Relaxed surfaces of TaLiCu2Se4 (P-42m)

Miller indices refer to the conventional cell with roughly a = 5.6 Å, c = 6.0 Å. A slab's termination, or an adsorbate's site, needn't be the most stable one. Unless it was free, the lattice is the bulk crystal's, which may come from another functional.

A (001) slab (12 Cu, 6 Li, 24 Se and 6 Ta atoms), relaxed in r2SCAN:
48
Lattice="7.998 0 0 0 7.998 0 0 0 33.6747" pbc="T T F"
Li 0 0 7.701
Se 3.999 1.993 9.145
Se 3.999 6.005 9.145
Se 0 1.966 9.208
Se 0 6.032 9.208
Ta 3.999 3.999 10.494
Cu 2.048 1.958 10.593
Cu 5.95 1.958 10.593
Cu 2.048 6.04 10.593
Cu 5.95 6.04 10.593
Ta 0 0 10.654
Se 2.036 3.999 11.947
Se 5.962 3.999 11.947
Se 1.985 0 12.041
Se 6.013 0 12.041
Li 3.999 3.999 13.661
Li 0 0 13.755
Se 0 1.974 15.441
Se 3.999 2.018 15.412
Se 0 6.024 15.441
Se 3.999 5.98 15.412
Cu 2.009 1.99 16.837
Cu 5.989 1.99 16.837
Ta 3.999 3.999 16.817
Cu 2.009 6.008 16.837
Cu 5.989 6.008 16.837
Ta 0 0 16.858
Se 2.025 3.999 18.234
Se 5.973 3.999 18.234
Se 1.981 0 18.263
Se 6.017 0 18.263
Li 3.999 3.999 19.919
Li 0 0 20.014
Se 3.999 2.014 21.633
Se 3.999 5.984 21.633
Se 0 1.963 21.728
Se 0 6.035 21.728
Ta 3.999 3.999 23.021
Cu 2.041 1.951 23.082
Cu 5.957 1.951 23.082
Cu 2.041 6.047 23.082
Cu 5.957 6.047 23.082
Ta 0 0 23.181
Se 2.006 0 24.529
Se 5.992 0 24.529
Se 2.033 3.999 24.467
Se 5.965 3.999 24.467
Li 3.999 3.999 25.974

A (001) slab (6 Cu, 3 Li, 12 Se and 3 Ta atoms), relaxed in r2SCAN with the first 11 atoms held:
24
Lattice="5.6554 0 0 0 5.6554 0 0 0 31.9568" pbc="T T F"
Li 0 0 11.99
Se 4.257 1.398 13.708
Se 1.398 4.257 13.708
Ta 0 0 15.119
Cu 2.828 0 15.119
Cu 0 2.828 15.119
Se 1.398 1.398 16.531
Se 4.257 4.257 16.531
Li 0 0 18.249
Se 4.257 1.398 19.966
Se 1.398 4.257 19.966
Se 4.258 1.397 7.539
Se 1.397 4.258 7.539
Ta 0 0 8.906
Cu 2.828 0 8.921
Cu 0 2.828 8.921
Se 1.394 1.394 10.346
Se 4.261 4.261 10.346
Ta 0 0 21.36
Cu 2.828 0 21.382
Cu 0 2.828 21.382
Se 1.399 1.399 22.83
Se 4.257 4.257 22.83
Li 0 0 24.303
